Relaxed structures: Cs2LiCrI6

In Cs2LiCrI6, one I atom in 18 was replaced by S, Se or Te. All runs used one cell of 30 atoms, in which the atoms and the lattice relaxed.

Cs2LiCrI6 (P-3m1), spin-polarized, relaxed in HSE06:
{"group": "P-3m1", "cell": {"a": 8.238, "c": 7.063}, "sites": [["Cr", "1b", 0, 0, 0.5], ["Cs", "2d", "1/3", "2/3", 0.2794], ["I", "6i", 0.1568, 0.3136, 0.7285], ["Li", "1a", 0, 0, 0]]}

S substituting for I in Cs2LiCrI6 (P-3m1), 1 in 18, spin-polarized, relaxed in r2SCAN:
30
Lattice="3.9289 -6.9832 -6.7904 -8.2693 0.062 -7.0933 3.9594 7.1601 -6.9515" pbc="T T T"
Cr -0.307 0.2 -17.409
I -2.246 -0.945 -15.792
I 1.652 -0.913 -15.795
I -0.328 2.466 -15.781
Li -0.266 0.156 -13.898
I -4.2 4.925 -12.234
I -2.308 -5.833 -12.066
Cs -0.112 4.833 -12.09
Cs 3.898 -2.264 -11.958
Cs -4.318 -2.233 -11.972
I -0.232 -2.13 -12.02
I 1.752 1.235 -12.019
I -2.148 1.269 -11.993
I 6.007 1.244 -11.895
Cr -0.208 0.118 -10.406
S -6.732 -0.827 -9.144
I -2.183 -1 -8.789
I 1.741 -1.032 -8.817
I -0.172 2.367 -8.787
Cs -4.24 2.52 -8.833
I 1.944 6.035 -8.798
Cs -0.198 -4.598 -8.736
Cs 3.862 2.439 -8.746
I 3.891 -4.667 -8.635
Li -8.12 -0.006 -7.215
Li -0.136 0.083 -6.89
I -0.028 -2.239 -5.036
I -2.002 1.168 -5.042
I 1.935 1.151 -5.024
Cr 0.008 0.003 -3.383

S substituting for I in Cs2LiCrI6 (P-3m1), 1 in 18, spin-polarized, relaxed in PBEsol:
30
Lattice="3.875 -6.8173 -6.6832 -8.0192 0.0518 -6.8932 3.8843 6.9368 -6.7991" pbc="T T T"
Cr -0.212 0.141 -17.028
I -2.128 -0.977 -15.45
I 1.709 -0.964 -15.442
I -0.227 2.368 -15.44
Li -0.187 0.11 -13.593
I -4.057 4.731 -11.918
I -2.161 -5.692 -11.797
I -0.159 -2.128 -11.751
I 1.784 1.188 -11.755
Cs -0.072 4.68 -11.818
Cs -4.141 -2.19 -11.701
Cs 3.838 -2.239 -11.722
I -2.059 1.216 -11.737
I 5.89 1.182 -11.694
Cr -0.146 0.09 -10.177
S -6.456 -0.853 -8.869
Cs -0.128 -4.505 -8.582
I -2.085 -1.015 -8.598
I 1.778 -1.03 -8.613
I -0.121 2.308 -8.601
Cs -4.107 2.388 -8.616
Cs 3.83 2.385 -8.589
I 1.903 5.843 -8.619
I 3.833 -4.548 -8.497
Li -7.891 -0.016 -7.001
Li -0.097 0.07 -6.74
I -0.002 -2.201 -4.922
I -1.929 1.124 -4.919
I 1.912 1.119 -4.91
Cr 0.101 -0.049 -3.241

Se substituting for I in Cs2LiCrI6 (P-3m1), 1 in 18, spin-polarized, relaxed in r2SCAN (doubtful):
30
Lattice="3.9546 -7.0181 -6.853 -8.2311 0.0247 -7.0654 3.9988 7.1443 -6.9544" pbc="T T T"
Cr -0.226 0.134 -17.423
I -2.169 -1.012 -15.809
I 1.736 -0.973 -15.805
I -0.255 2.403 -15.806
Li -0.2 0.109 -13.919
I -4.146 4.887 -12.173
I -2.266 -5.881 -12.07
Cs -0.072 4.804 -12.096
Cs -4.253 -2.295 -12.031
Cs 3.94 -2.306 -12.004
I -0.179 -2.174 -12.04
I -2.098 1.226 -12.021
I 1.802 1.193 -12.036
I 6.052 1.207 -11.952
Cr -0.162 0.076 -10.429
Se -6.549 -0.956 -9.084
Cs -0.148 -4.647 -8.773
I 1.783 -1.077 -8.834
I -2.141 -1.039 -8.818
I -0.126 2.327 -8.812
Cs 3.899 2.377 -8.775
Cs -4.168 2.497 -8.822
I 2.024 5.996 -8.807
I 3.948 -4.728 -8.711
Li -8.106 -0.023 -7.146
Li -0.116 0.053 -6.914
I -0.024 -2.258 -5.064
I 1.95 1.138 -5.052
I -1.997 1.158 -5.067
Cr 0.009 -0.006 -3.428

Se substituting for I in Cs2LiCrI6 (P-3m1), 1 in 18, spin-polarized, relaxed in PBEsol:
30
Lattice="3.8828 -6.8404 -6.729 -7.9886 0.0179 -6.8774 3.9171 6.9356 -6.8053" pbc="T T T"
Cr -0.157 0.102 -17.043
I -2.075 -1.019 -15.469
I 1.767 -0.994 -15.455
I -0.183 2.335 -15.465
Li -0.144 0.081 -13.614
I -4.007 4.71 -11.878
I -2.138 -5.729 -11.801
Cs 3.869 -2.261 -11.757
Cs -4.098 -2.238 -11.752
I -0.127 -2.158 -11.771
I -2.025 1.186 -11.764
I 1.814 1.159 -11.771
Cs -0.041 4.662 -11.829
I 5.916 1.167 -11.737
Cr -0.12 0.06 -10.198
Se -6.289 -0.966 -8.834
Cs -0.099 -4.54 -8.604
I 1.799 -1.064 -8.632
I -2.064 -1.038 -8.624
I -0.094 2.28 -8.623
Cs 3.845 2.337 -8.612
Cs -4.049 2.385 -8.622
I 1.969 5.819 -8.626
I 3.874 -4.592 -8.547
Li -7.882 -0.034 -6.951
Li -0.082 0.049 -6.761
I -0.001 -2.219 -4.951
I -1.919 1.114 -4.927
I 1.925 1.116 -4.944
Cr 0.094 -0.05 -3.29

Te substituting for I in Cs2LiCrI6 (P-3m1), 1 in 18, spin-polarized, relaxed in r2SCAN:
30
Lattice="4.0739 -7.3005 -7.1732 -8.0544 -0.1408 -6.9787 4.061 6.999 -6.875" pbc="T T T"
Cr 0.099 -0.367 -17.509
I -1.856 -1.504 -15.904
I 2.066 -1.465 -15.878
I 0.067 1.902 -15.93
Li -3.854 -7.297 -14.126
Li 0.059 -0.283 -14.013
I -2.014 -6.215 -12.225
Cs -4.038 -2.645 -12.218
Cs 4.085 -2.628 -12.208
I -1.894 0.934 -12.173
I 6.2 0.87 -12.172
I 0.009 -2.486 -12.093
I 1.992 0.875 -12.12
Cs 0.042 4.567 -12.091
I -3.948 4.666 -11.914
Cr 0.001 -0.207 -10.524
I 4.047 -5.07 -9.118
Cs 0.049 -4.969 -8.959
Te -6.241 -1.404 -8.861
I 1.907 -1.354 -8.871
I -2.031 -1.287 -8.947
Cs 4.093 2.037 -8.921
I 0.033 2.06 -8.927
Cs -3.998 2.234 -8.735
I 2.307 5.7 -8.704
Li -0.056 -0.138 -7.002
I -0.034 -2.348 -5.17
I -1.963 1.077 -5.172
I 2.043 0.974 -5.026
Cr 0.016 -0.082 -3.531

Te substituting for I in Cs2LiCrI6 (P-3m1), 1 in 18, spin-polarized, relaxed in PBEsol:
30
Lattice="3.9422 -6.9204 -6.857 -7.9058 -0.0624 -6.8067 4.0105 6.9141 -6.8106" pbc="T T T"
Cr 0.031 -0.041 -17.069
I -1.896 -1.165 -15.502
I 1.957 -1.121 -15.468
I -0.011 2.199 -15.512
Li 0.008 -0.025 -13.649
Cs -3.958 -2.374 -11.868
I 6.026 1.09 -11.86
I -2.04 -5.844 -11.804
Cs 3.972 -2.351 -11.842
I -0.008 -2.252 -11.8
I -1.904 1.098 -11.819
I 1.933 1.067 -11.799
I -3.874 4.639 -11.76
Cs 0.067 4.607 -11.825
Cr -0.012 -0.027 -10.236
Cs 0.019 -4.654 -8.672
I 3.994 -4.713 -8.69
Te -5.976 -1.188 -8.718
I 1.891 -1.16 -8.651
I -1.968 -1.119 -8.678
I 0.014 2.198 -8.666
Cs 3.933 2.208 -8.669
Cs -3.887 2.348 -8.579
I 2.132 5.753 -8.636
Li -7.828 -0.085 -6.826
Li -0.022 -0.009 -6.789
I 0.02 -2.26 -4.985
I -1.901 1.097 -4.976
I 1.97 1.088 -4.975
Cr 0.093 -0.062 -3.361

Te substituting for I in Cs2LiCrI6 (P-3m1), 1 in 18, spin-polarized, relaxed in HSE06:
30
Lattice="4.1076 -7.3873 -7.2755 -8.0995 -0.1457 -7.0627 4.0817 7.0538 -6.9515" pbc="T T T"
Cr 0.115 -0.395 -17.719
I -1.821 -1.521 -16.104
I 2.068 -1.478 -16.081
I 0.085 1.859 -16.136
Li -3.85 -7.391 -14.288
Li 0.063 -0.299 -14.183
I -2.037 -6.31 -12.376
Cs -4.079 -2.661 -12.263
Cs 4.101 -2.662 -12.26
I 1.981 0.84 -12.262
I 6.278 0.834 -12.311
I -1.874 0.917 -12.318
I -0.005 -2.483 -12.237
Cs 0.037 4.606 -12.149
I -3.972 4.741 -12.017
Cr 0 -0.223 -10.659
I 4.085 -5.198 -9.258
Cs 0.064 -5.028 -9.18
I -2.014 -1.281 -9.07
I 0.039 2.027 -9.06
Cs 4.132 2.013 -9.124
Te -6.367 -1.454 -8.959
I 1.886 -1.37 -9.001
Cs -4.013 2.234 -8.942
I 2.4 5.716 -8.809
Li -0.053 -0.141 -7.096
I -0.033 -2.327 -5.245
I -1.954 1.068 -5.232
I 2.03 0.97 -5.101
Cr 0.018 -0.084 -3.597
